Relaxed structures: amorphous SiO2/HfO2 with an oxide layer of 75% Nd and 25% V

Each slab has the added oxide between SiO2 below and HfO2 above. Learned potentials melted, quenched and relaxed it. DFT then relaxed only its middle, for up to 12 steps.

A slab (Hf24Nd6O110Si24V2), relaxed in r2SCAN:
166
Lattice="10.5 0 0 0 10.5 0 0 0 30" pbc="T T F"
O 3.506 0.895 5.403
O 6.03 0.002 5.53
O 8.492 1.073 5.631
O 0.724 1.404 5.553
O 3.828 8.836 5.842
Si 4.524 10.298 6.066
Si 2.151 1.126 6.286
Si 9.848 1.529 6.41
O 1.508 7.546 6.403
Si 7.138 0.727 6.476
O 4.62 3.964 6.515
O 7.426 4.479 6.459
O 1.972 4.996 6.612
O 9.909 5.659 6.693
O 9.697 3.078 6.817
Si 2.565 8.672 6.886
O 6.497 2.115 7.046
O 1.912 10.171 7.008
Si 6.124 3.7 7.118
Si 0.924 6.165 7.077
O 2.488 2.455 7.182
Si 3.104 3.962 7.182
Si 8.919 4.444 7.165
O 4.598 0.019 7.704
O 9.974 0.565 7.723
O 7.571 10.186 7.659
O 3.237 8.404 8.36
Si 8.942 10.105 8.541
O 3.309 4.565 8.647
O 0.801 6.593 8.646
O 6.092 4.233 8.661
O 8.658 4.427 8.783
O 9.435 8.549 8.776
O 7.142 6.71 9.003
Si 4.135 9.627 8.989
Si 7.261 5.115 9.341
O 5.546 9.016 9.503
Si 10.445 7.575 9.646
O 3.485 0.217 9.913
Si 6.383 7.743 10.035
O 8.591 0.114 10.079
Si 2.642 4.236 10.138
O 1.013 4.4 10.22
O 2.792 2.655 10.58
O 0.759 8.638 10.579
O 9.81 6.438 10.658
O 5.29 6.782 10.675
O 7.135 4.915 10.916
O 7.526 8.35 11.022
Si 3.193 1.187 11.15
O 3.252 5.337 11.15
Si 0.002 5.089 11.283
O 3.154 8.144 11.318
Si 7.995 9.851 11.436
Si 3.995 6.727 11.604
O 9.374 3.931 11.726
Si 1.825 8.986 11.772
O 2.032 0.187 11.857
O 4.512 1.472 12.026
O 6.673 0.066 12.063
O 7.123 2.558 12.136
Si 7.75 4.085 12.123
Si 6.012 1.421 12.648
O 0.783 5.529 12.628
O 9.136 9.896 12.579
Nd 10.049 1.691 12.958
O 4.415 6.759 13.124
O 1.41 8.462 13.25
O 1.233 3.049 13.408
O 7.565 4.74 13.537
Si 1.211 4.564 13.912
O 5.84 1.604 14.242
O 0.6 0.362 14.482
O 2.653 5.078 14.517
Nd 9.867 8.73 14.595
O 3.561 10.079 14.61
Nd 3.185 7.623 14.689
O 8.714 1.962 14.79
O 0.073 4.904 15.032
Nd 6.844 3.495 15.233
V 2.077 0.073 15.337
O 7.506 7.618 15.445
O 5.424 5.702 15.764
O 1.683 9.057 16.126
Si 8.627 1.184 16.237
O 8.845 10.082 16.174
V 6.215 7.122 16.32
Nd 4.953 0.61 16.4
O 2.619 1.187 16.413
Hf 3.47 4.621 16.387
O 10.065 7.294 16.435
O 5.027 8.382 16.5
O 4.868 3.09 16.553
O 2.415 6.593 16.721
O 7.11 1.623 16.775
Hf 0.537 5.52 16.852
O 1.826 3.978 16.993
O 9.576 1.949 17.307
O 6.699 6.988 18.029
Hf 1.948 8.284 18.073
Nd 8.905 8.357 18.104
O 7.173 4.335 18.308
O 10.006 4.541 18.337
O 4.135 4.801 18.348
O 0.371 9.55 18.433
O 3.607 9.633 18.358
O 6.855 9.656 18.484
Hf 5.422 3.202 18.608
O 4.477 1.506 18.814
Hf 8.71 2.95 18.793
O 0.734 6.833 18.807
Hf 5.235 8.368 18.939
O 3.407 7.328 19.179
O 6.911 2.106 19.526
O 8.765 6.728 19.907
Hf 3.392 0.357 20.04
O 1.778 1.446 19.959
O 9.181 1.417 19.995
Hf 7.142 5.641 19.994
Hf 0.271 0.182 20.073
Hf 7.311 0.253 20.111
Hf 10.477 5.509 20.059
Hf 3.704 5.613 20.105
O 5.558 6.862 20.309
O 5.352 4.231 20.493
O 1.885 4.746 20.489
O 8.886 9.488 20.506
O 5.345 9.704 20.533
O 8.816 4.207 20.557
O 1.932 9.403 20.566
O 0.137 0.202 22.195
O 3.632 0.2 22.199
O 7.136 0.201 22.2
O 0.139 5.451 22.191
O 3.624 5.452 22.191
O 7.128 5.45 22.187
O 0.138 2.924 22.393
O 3.635 2.924 22.391
O 7.14 2.925 22.389
O 0.132 8.176 22.386
O 3.631 8.175 22.392
O 7.133 8.175 22.383
Hf 1.886 4.042 22.679
Hf 5.385 4.041 22.673
Hf 8.889 4.039 22.675
Hf 1.881 9.293 22.679
Hf 5.383 9.292 22.683
Hf 8.884 9.293 22.679
Hf 0.138 1.453 23.783
Hf 3.637 1.455 23.782
Hf 7.138 1.458 23.782
Hf 0.132 6.706 23.776
Hf 3.629 6.703 23.776
Hf 7.131 6.705 23.771
O 5.379 5.412 24.142
O 8.882 5.414 24.143
O 1.884 0.161 24.154
O 5.386 0.162 24.155
O 8.891 0.162 24.152
O 1.888 2.604 24.209
O 5.389 2.604 24.202
O 8.887 2.605 24.209
O 1.882 5.412 24.153
O 1.878 7.855 24.206
O 5.383 7.852 24.204
O 8.879 7.854 24.203

A slab (Hf24Nd6O110Si24V2), relaxed in r2SCAN:
166
Lattice="10.5 0 0 0 10.5 0 0 0 30" pbc="T T F"
O 4.682 3.587 5.482
O 3.889 1.062 5.566
O 7.399 4.626 5.594
O 5.248 6.187 5.559
O 4.439 8.883 5.656
O 2.062 2.992 5.919
O 0.279 1.008 5.998
Si 5.783 4.693 5.977
Si 3.622 2.554 6.205
O 9.86 3.636 6.17
O 9.553 6.292 6.328
O 8.658 9.953 6.255
Si 5.192 7.603 6.354
Si 4.602 10.347 6.363
O 6.201 0.14 6.531
Si 0.587 2.57 6.491
Si 8.778 4.847 6.494
O 6.732 8.081 6.631
O 0.325 8.695 6.766
Si 10.162 10.208 6.796
Si 7.301 9.563 7.034
Si 10.303 7.266 7.419
O 5.727 4.439 7.57
O 4.367 7.405 7.724
O 3.867 2.398 7.825
O 4.069 10.345 7.909
O 8.222 4.952 8.041
O 1.017 6.368 8.035
O 0.714 2.523 8.106
O 10.142 0.188 8.35
O 7.586 9.566 8.636
Si 6.739 4.906 8.727
O 9.318 7.638 8.664
Si 4.22 1.172 8.851
Si 10.347 1.604 9.117
Si 4.479 6.776 9.198
O 3.252 5.677 9.337
O 6.01 6.241 9.311
O 5.817 1.407 9.352
Si 1.662 6.061 9.508
O 8.669 1.776 9.573
Si 8.573 8.676 9.655
O 6.744 3.953 9.991
O 3.326 1.23 10.151
O 0.762 4.865 10.18
Si 7.189 1.35 10.277
O 4.236 7.901 10.325
O 0.681 1.535 10.448
O 1.687 7.408 10.442
O 9.678 9.373 10.677
O 7.583 7.977 10.756
O 7.013 10.434 11.055
Si 2.934 8.009 11.32
O 8.812 4.629 11.394
Si 7.349 3.936 11.491
Si 10.434 4.657 11.583
O 2.769 9.645 11.617
Si 3.283 0.692 11.659
O 7.201 2.302 11.67
Si 7.11 9.064 11.905
Si 0.659 1.732 12.046
O 0.23 3.245 12.329
Si 9.841 9.516 12.323
O 4.615 0.777 12.543
O 2.2 1.549 12.513
O 0.451 5.871 12.457
O 10.283 0.54 12.665
O 6.432 4.505 12.677
O 3.209 7.43 12.769
O 5.941 8.475 12.812
O 8.358 9.28 12.95
O 0.358 8.449 13.006
Si 0.187 6.931 13.648
Nd 5.636 2.438 13.849
Nd 3.984 9.263 13.917
Nd 6.724 6.483 14.042
O 9.127 6.738 14.083
O 7.556 1.855 14.681
O 1.089 6.493 14.926
O 9.755 3.485 15.323
O 7.529 4.619 15.334
O 4.415 0.94 15.353
O 4.949 5.754 15.561
O 5.594 9.044 15.657
V 8.24 2.979 15.79
O 2.609 8.795 15.758
O 10.043 10.29 15.936
Nd 9.608 5.733 16.148
O 7.407 6.966 16.211
Nd 2.945 6.657 16.589
V 5.099 10.41 16.572
Nd 8.182 9.215 16.655
Hf 1.031 9.491 16.816
O 10.191 7.901 16.941
O 6.585 0.496 17.127
O 6.543 3.336 17.08
Hf 6.349 5.431 17.053
O 8.791 2.216 17.282
O 4.202 9.887 17.92
O 1.177 5.856 18.147
O 8.269 5.364 18.175
O 4.89 6.437 18.192
O 1.167 0.419 18.313
Hf 7.062 2.035 18.614
O 1.501 8.421 18.593
O 8.495 0.267 18.725
O 8.387 8.097 18.778
O 5.014 1.677 18.896
Hf 10.16 1.746 18.87
Hf 10.256 7.365 18.966
O 0.712 3.302 19.229
O 3.264 3.938 19.432
O 8.605 2.871 19.737
O 6.302 3.719 19.781
Hf 1.578 4.889 19.891
Hf 4.814 10.326 19.91
Hf 4.847 7.165 20.043
O 6.165 8.789 19.968
Hf 8.1 4.78 20.066
Hf 1.522 9.842 20.091
O 3.466 8.847 20.239
Hf 8.157 9.514 20.176
Hf 4.561 2.955 20.33
O 10.078 5.842 20.431
O 10.234 8.767 20.402
O 6.666 0.756 20.568
O 10.403 0.798 20.606
O 3.218 1.001 20.626
O 3.14 6.206 20.623
O 6.598 6.166 20.62
O 1.397 4.767 22.221
O 4.895 4.767 22.22
O 8.39 4.769 22.223
O 1.406 10.017 22.217
O 4.907 10.017 22.222
O 8.402 10.019 22.218
O 1.399 2.046 22.411
O 4.9 2.045 22.418
O 8.399 2.049 22.415
O 1.4 7.295 22.415
O 4.902 7.296 22.417
O 8.401 7.296 22.416
Hf 3.149 0.932 22.701
Hf 6.65 0.932 22.704
Hf 10.149 0.934 22.697
Hf 3.15 6.183 22.702
Hf 6.649 6.181 22.705
Hf 10.149 6.183 22.704
Hf 1.396 3.518 23.804
Hf 4.896 3.52 23.806
Hf 8.396 3.519 23.808
Hf 1.403 8.77 23.803
Hf 4.904 8.769 23.807
Hf 8.403 8.77 23.805
O 3.144 2.374 24.227
O 6.648 2.372 24.232
O 10.148 2.371 24.228
O 3.145 4.817 24.178
O 6.64 4.814 24.181
O 10.142 4.814 24.177
O 3.152 7.626 24.227
O 6.654 7.622 24.232
O 10.153 7.623 24.231
O 3.154 10.068 24.178
O 6.655 10.066 24.18
O 10.152 10.065 24.17

A slab (Hf24Nd6O110Si24V2), relaxed in r2SCAN:
166
Lattice="10.5 0 0 0 10.5 0 0 0 30" pbc="T T F"
O 6.951 3.549 5.441
O 6.337 0.711 5.511
O 4.456 2.57 5.812
O 8.089 6.135 5.767
O 9.718 8.455 5.824
Si 6.037 2.273 5.953
O 7.079 8.586 5.994
O 1.895 8.942 5.976
O 0.237 0.528 6.118
O 2.039 2.406 6.449
Si 7.242 4.876 6.414
Si 8.378 7.651 6.359
Si 0.393 9.435 6.417
Si 6.135 9.835 6.433
O 3.613 6.975 6.503
O 4.548 9.423 6.483
O 5.799 5.492 6.807
Si 3.227 8.515 6.831
O 9.952 2.892 6.939
Si 0.662 1.818 7.024
Si 3.451 2.865 7.068
O 3.433 4.455 7.35
Si 4.321 5.8 7.374
O 6.229 2.314 7.551
O 8.01 4.345 7.758
O 8.595 7.397 7.947
O 6.647 10.227 7.93
O 0.296 9.447 8.03
Si 8.977 3.139 8.222
O 2.76 8.645 8.405
O 3.767 2.085 8.485
Si 6.831 1.205 8.551
O 0.946 1.65 8.635
O 8.358 1.677 8.653
O 4.397 6.359 8.87
Si 1.286 8.733 9.092
O 0.512 7.299 9.269
Si 2.391 1.746 9.406
Si 9.39 7.362 9.365
O 9.543 3.636 9.659
O 5.965 1.184 9.911
O 3.15 0.522 10.156
O 8.934 6.07 10.158
O 9.106 8.741 10.188
O 2.061 2.919 10.474
Si 4.337 6.356 10.493
O 1.484 9.118 10.655
Si 4.618 0.918 10.761
O 3.714 4.891 10.783
Si 9.194 4.652 10.892
O 5.812 6.376 11.218
O 3.492 7.53 11.223
Si 3.242 3.499 11.383
O 4.365 2.339 11.531
O 7.696 4.476 11.617
Si 8.999 9.046 11.779
O 7.572 9.831 11.849
O 4.956 10.201 11.761
Si 2.109 8.233 11.896
O 10.272 4.521 12.042
Si 6.581 5.409 12.281
O 8.835 7.548 12.437
O 1.315 7.005 12.558
O 10.08 9.842 12.621
Si 6.279 10.178 12.676
O 2.835 3.832 12.939
O 5.452 4.409 12.918
O 2.425 9.188 13.197
O 6.418 1.23 13.267
O 7.028 6.24 13.659
Si 4.129 4.387 13.803
Nd 0.887 5.233 13.803
Si 8.432 7.107 13.912
O 6.029 9.219 13.953
O 4.021 0.783 14.517
V 5.326 1.764 14.527
O 3.633 5.744 14.48
O 0.201 1.805 14.641
O 9.378 6.046 14.688
Nd 3.888 8.217 14.655
Nd 0.468 9.848 14.676
O 8.235 2.912 14.852
O 8.374 8.417 14.867
O 4.442 3.328 14.994
V 9.439 2.089 15.662
Hf 7.122 9.738 15.749
O 6.092 1.28 15.933
O 8.822 0.409 15.977
O 1.426 8.068 15.97
Nd 7.991 4.816 16.167
O 1.764 4.517 16.264
O 5.07 9.461 16.324
O 3.926 7.077 16.648
O 5.781 4.988 16.678
Hf 3.677 5.067 16.665
O 1.564 0.358 16.776
O 9.873 3.351 16.851
Nd 3.777 0.927 17.071
O 7.234 8.669 17.397
O 4.146 3.394 17.946
Hf 1.562 7.733 17.882
Hf 5.283 8.068 17.869
O 7.219 2.882 18.21
Hf 0.857 4.296 18.209
O 7.741 5.671 18.268
O 2.527 5.779 18.321
O 3.251 9.103 18.296
O 1.796 2.431 18.506
O 0.039 6.248 18.517
Hf 0.868 0.502 18.649
Hf 6.008 4.419 18.705
O 0.287 9.06 18.66
O 9.55 1.069 18.971
O 5.063 6.333 18.985
O 4.315 0.961 19.334
Nd 8.208 9.504 19.438
O 9.82 3.922 19.534
O 5.59 9.049 19.518
Hf 8.313 2.477 19.789
Hf 8.883 5.823 19.836
Hf 3.311 2.625 19.881
Hf 3.485 5.857 20.159
Hf 3.818 9.631 20.195
O 2.064 0.568 20.349
O 4.609 4.128 20.262
O 2.026 4.316 20.32
O 7.301 0.839 20.407
O 7.36 4.311 20.395
O 8.018 7.535 20.388
O 2.679 7.748 20.38
O 0.303 2.474 21.993
O 5.552 2.475 22
O 0.303 5.975 21.995
O 5.552 5.974 22.001
O 0.304 9.474 21.995
O 5.553 9.473 22
O 2.83 2.469 22.195
O 8.078 2.47 22.196
O 2.83 5.97 22.194
O 8.079 5.97 22.195
O 2.832 9.47 22.192
O 8.081 9.469 22.196
Hf 1.718 0.719 22.479
Hf 6.968 0.718 22.485
Hf 1.718 4.22 22.478
Hf 6.967 4.22 22.484
Hf 1.718 7.719 22.478
Hf 6.967 7.72 22.484
Hf 4.303 2.468 23.585
Hf 9.555 2.469 23.579
Hf 4.302 5.969 23.584
Hf 9.555 5.969 23.58
Hf 4.303 9.468 23.583
Hf 9.555 9.468 23.582
O 0.35 0.723 23.952
O 3.158 0.719 24.007
O 5.599 0.721 23.957
O 8.41 0.719 24.008
O 0.35 4.221 23.951
O 3.158 4.22 24.006
O 5.599 4.221 23.958
O 8.41 4.22 24.006
O 0.351 7.722 23.953
O 3.157 7.719 24.005
O 5.598 7.722 23.958
O 8.41 7.718 24.009

A slab (Hf24Nd6O110Si24V2), relaxed in r2SCAN:
166
Lattice="10.5 0 0 0 10.5 0 0 0 30" pbc="T T F"
O 7.549 8.555 5.391
O 10.416 8.448 5.528
O 9.002 6.321 5.573
O 5.518 10.246 5.736
O 6.22 2.295 5.923
Si 8.935 7.883 5.932
O 3.552 1.296 6.033
O 8.865 1.651 6.116
O 2.268 9.375 6.144
O 2.024 6.709 6.185
O 0.997 1.225 6.261
O 0.493 4.634 6.331
Si 5.123 1.172 6.413
O 8.237 4.099 6.383
Si 1.264 8.144 6.432
Si 6.49 9.203 6.47
Si 7.66 2.62 6.635
Si 9.44 5.14 6.601
Si 2.34 0.419 6.667
Si 10.136 1.412 7.086
Si 1.809 5.321 7.051
O 5.609 8.139 7.326
O 3.163 4.462 7.354
O 8.773 8.165 7.541
O 7.305 10.165 7.518
O 9.89 0.076 7.964
O 0.75 8.021 7.981
O 5.156 1.197 8.051
O 10.246 2.674 8.115
O 9.471 5.821 8.078
O 7.465 2.416 8.239
Si 8.641 9.618 8.243
O 2.434 0.303 8.277
O 1.423 5.681 8.604
Si 4.047 4.688 8.746
O 5.323 3.706 8.751
O 4.529 6.225 8.757
Si 0.167 6.698 8.777
Si 5.025 7.752 8.802
Si 6.013 2.256 8.948
O 3.753 8.69 9.218
Si 2.826 9.957 9.591
Si 10.409 2.562 9.776
O 8.371 9.503 9.817
O 6.222 7.904 9.878
O 3.303 4.386 10.089
O 0.832 1.311 10.219
O 10.167 6.932 10.286
O 0.734 3.814 10.355
O 3.625 0.55 10.515
O 6.15 1.802 10.469
O 1.527 9.463 10.478
O 9.053 2.373 10.681
Si 7.27 8.758 10.755
Si 2.144 4.118 11.122
Si 0.85 0.158 11.378
O 6.411 9.862 11.573
O 8.119 7.807 11.734
Si 6.189 0.938 11.824
Si 9.593 7.101 11.796
Si 3.3 1.286 11.927
O 2.759 2.813 11.952
O 9.868 0.252 12.055
Si 9.071 1.715 12.201
O 1.867 5.219 12.209
O 1.988 0.514 12.522
O 0.17 7.988 12.59
O 4.791 1.21 12.657
O 7.486 1.461 12.69
O 9.26 5.725 12.663
O 9.769 2.61 13.305
Nd 0.84 4.201 13.889
O 2.34 8.639 14.047
O 6.907 4.436 14.062
Si 0.914 7.96 14.053
V 8.31 5.376 14.192
O 0.857 6.426 14.628
O 7.852 6.724 15.088
O 10.327 8.739 15.07
O 9.436 4.689 15.25
Nd 6.635 2.464 15.516
O 2.138 3.053 15.456
O 4.494 1.208 15.722
Nd 3.44 9.368 15.855
O 4.569 3.75 15.993
Nd 5.662 5.926 16.015
O 5.063 7.952 16.224
V 3.466 2.473 16.295
Nd 10.113 6.819 16.534
Nd 10.175 10.389 16.516
O 7.944 0.863 16.635
O 1.98 0.734 16.749
O 7.174 4.245 16.772
O 1.773 7.919 16.86
O 9.016 8.805 17.922
O 3.375 2.648 18.153
O 6.067 2.421 18.388
O 8.652 6.053 18.414
O 6.119 6.153 18.446
O 0.811 5.884 18.459
O 3.361 5.962 18.48
O 3.433 9.527 18.46
Hf 7.386 0.891 18.578
O 0.913 2.585 18.631
O 8.621 2.608 18.572
O 6.369 9.545 18.618
O 0.833 9.705 18.557
Hf 7.488 4.293 18.717
Hf 2.259 7.751 18.726
Hf 2.157 0.777 18.761
Hf 2.156 4.297 18.917
Hf 7.46 7.769 18.854
O 8.924 0.567 19.887
Hf 4.868 2.517 20.026
Hf 10.009 2.493 20.042
Hf 4.79 6.038 20.014
Hf 4.849 9.552 20.005
O 3.697 0.866 20.138
Hf 10.013 6.003 20.061
Hf 10.072 9.432 20.062
O 3.753 7.787 20.237
O 3.654 4.201 20.259
O 8.953 4.316 20.294
O 8.857 7.777 20.342
O 6.191 4.278 20.396
O 0.951 7.746 20.404
O 0.905 0.784 20.522
O 6.208 0.856 20.49
O 0.963 4.339 20.528
O 6.214 7.761 20.503
O 10.302 2.543 22.146
O 10.303 6.036 22.145
O 10.306 9.535 22.145
O 5.05 2.54 22.156
O 5.051 6.037 22.155
O 5.055 9.537 22.154
O 2.33 2.531 22.347
O 2.33 6.031 22.349
O 2.332 9.532 22.344
O 7.58 9.534 22.346
O 7.577 2.536 22.351
O 7.579 6.034 22.351
Hf 1.22 0.781 22.629
Hf 6.467 0.784 22.639
Hf 1.216 4.282 22.632
Hf 6.465 4.285 22.641
Hf 1.219 7.781 22.63
Hf 6.468 7.785 22.639
Hf 3.8 2.53 23.74
Hf 9.055 2.535 23.733
Hf 3.802 6.031 23.74
Hf 9.056 6.033 23.734
Hf 3.802 9.531 23.737
Hf 9.056 9.533 23.731
O 5.098 0.784 24.111
O 10.35 0.787 24.099
O 5.095 4.285 24.114
O 10.348 4.287 24.107
O 5.097 7.783 24.11
O 10.35 7.783 24.102
O 2.655 0.779 24.161
O 7.91 0.784 24.16
O 2.654 4.279 24.162
O 7.908 4.284 24.164
O 2.655 7.783 24.161
O 7.909 7.786 24.162

A slab (Hf24Nd6O110Si24V2), relaxed in r2SCAN:
166
Lattice="10.5 0 0 0 10.5 0 0 0 30" pbc="T T F"
O 5.884 4.93 5.464
O 6.747 2.186 5.55
O 7.482 9.965 5.616
O 4.007 6.961 5.748
O 6.456 7.503 5.762
O 4.28 2.982 5.913
O 2.395 1.121 6.032
O 2.08 8.963 5.956
Si 5.82 3.424 6.12
O 1.711 3.65 6.116
O 1.597 6.34 6.086
Si 5.43 6.338 6.191
Si 7.099 0.85 6.417
Si 2.645 7.499 6.438
Si 7.484 8.54 6.428
O 9.919 5.189 6.535
O 8.898 7.745 6.475
Si 2.865 2.581 6.553
Si 1.023 4.974 6.727
Si 1.762 10.338 6.787
O 0.201 0.15 7.116
O 5.765 0.5 7.316
O 8.332 1.097 7.436
Si 9.241 6.435 7.365
O 6.34 3.605 7.661
O 5.428 6.012 7.807
O 2.886 7.628 8.043
O 7.07 8.876 7.976
O 7.943 5.783 8.056
Si 9.657 0.679 8.247
O 3.097 2.569 8.152
O 2.472 10.2 8.23
O 1.308 4.886 8.329
Si 6.574 5.019 8.443
O 10.321 6.966 8.486
Si 6.027 9.979 8.567
O 10.076 2.051 9.041
Si 3.154 8.936 8.964
O 4.735 9.194 9.095
O 9.539 9.936 9.284
Si 0.715 5.925 9.408
O 6.593 0.264 9.844
Si 3.183 2.558 9.788
O 6.241 5.063 10.003
O 4.151 1.303 10.2
O 3.904 3.914 10.337
O 10.314 5.034 10.35
O 1.768 6.622 10.401
O 2.572 9.022 10.444
O 1.692 2.335 10.507
Si 0.085 2.112 10.597
O 6.309 2.745 10.671
Si 5.687 1.251 10.78
Si 9.581 9.556 10.859
Nd 6.694 7.22 11.09
Si 5.331 3.993 11.228
Si 1.756 7.96 11.308
O 10.171 0.607 11.415
O 0.219 8.49 11.389
O 8.258 8.887 11.395
O 9.709 3.056 11.579
Si 9.617 4.725 11.775
O 8.369 5.747 11.795
O 4.793 7.98 11.872
O 5.765 0.735 12.312
O 5.644 5.314 12.267
O 4.781 3.108 12.595
O 2.343 7.757 12.789
O 10.219 5.004 13.243
Si 3.936 7.978 13.202
O 1.562 0.062 13.423
V 10.455 0.453 13.391
Si 5.742 2.02 13.351
O 7.219 2.586 13.597
O 6.928 7.035 13.741
Nd 9.235 7.186 13.732
Si 5.784 5.869 13.803
O 9.555 9.63 13.755
O 4.378 6.668 14.171
O 4.195 9.177 14.238
O 10.239 1.714 14.484
O 4.992 1.651 14.748
Nd 8.755 3.426 14.871
O 6.061 4.895 15.041
Nd 3.036 0.507 15.148
O 9.353 5.602 15.714
O 0.062 7.876 15.673
Nd 5.168 8.15 16.17
Nd 5.19 3.327 16.399
O 7.474 2.643 16.645
V 0.009 6.519 16.614
O 3.016 2.266 16.662
O 1.568 5.841 16.749
O 3.309 9.409 16.733
O 7.035 9.188 16.806
O 9.599 6.689 18.184
O 4.131 7.304 18.197
O 3.886 4.154 18.289
O 1.276 0.473 18.457
O 6.338 0.715 18.514
O 6.46 4.235 18.496
Hf 2.566 2.32 18.574
Hf 7.603 2.369 18.586
O 1.373 4.051 18.633
O 1.516 7.637 18.626
Hf 2.695 9.356 18.605
Hf 7.594 9.551 18.622
O 3.739 0.637 18.659
Hf 2.604 5.813 18.656
O 6.883 7.458 18.745
O 8.907 0.885 18.912
O 8.989 3.816 18.989
Hf 7.904 5.703 19.065
O 9.346 9.072 19.65
Hf 0.03 0.37 19.993
Hf 0.04 7.519 20.021
Hf 5.23 7.504 20
Hf 5.087 0.622 20.096
Hf 5.084 4.11 20.064
Hf 0.08 4.167 20.119
O 4.052 9.179 20.122
O 3.901 2.458 20.247
O 3.989 5.841 20.267
O 6.526 9.406 20.448
O 0.905 2.259 20.46
O 6.522 2.391 20.485
O 1.344 5.81 20.462
O 9.271 5.886 20.509
O 6.53 5.742 20.586
O 1.251 9.298 20.55
O 0.098 0.575 22.186
O 5.349 0.572 22.188
O 0.094 4.062 22.197
O 5.345 4.061 22.19
O 0.096 7.561 22.186
O 5.347 7.562 22.184
O 2.622 0.565 22.377
O 7.872 0.568 22.384
O 2.619 4.061 22.39
O 7.87 4.065 22.393
O 2.618 7.559 22.375
O 7.869 7.566 22.381
Hf 1.502 2.312 22.676
Hf 6.754 2.316 22.678
Hf 1.502 5.809 22.675
Hf 6.754 5.814 22.673
Hf 1.506 9.312 22.663
Hf 6.757 9.316 22.672
Hf 4.088 0.561 23.768
Hf 9.342 0.566 23.771
Hf 4.09 4.06 23.773
Hf 9.338 4.064 23.779
Hf 4.087 7.559 23.763
Hf 9.338 7.565 23.768
O 5.378 2.314 24.147
O 0.129 5.816 24.147
O 5.378 5.813 24.14
O 0.13 9.316 24.131
O 5.378 9.313 24.135
O 0.13 2.312 24.15
O 2.939 2.308 24.202
O 8.19 2.314 24.207
O 2.94 5.815 24.199
O 8.188 5.82 24.201
O 2.939 9.31 24.189
O 8.191 9.315 24.199
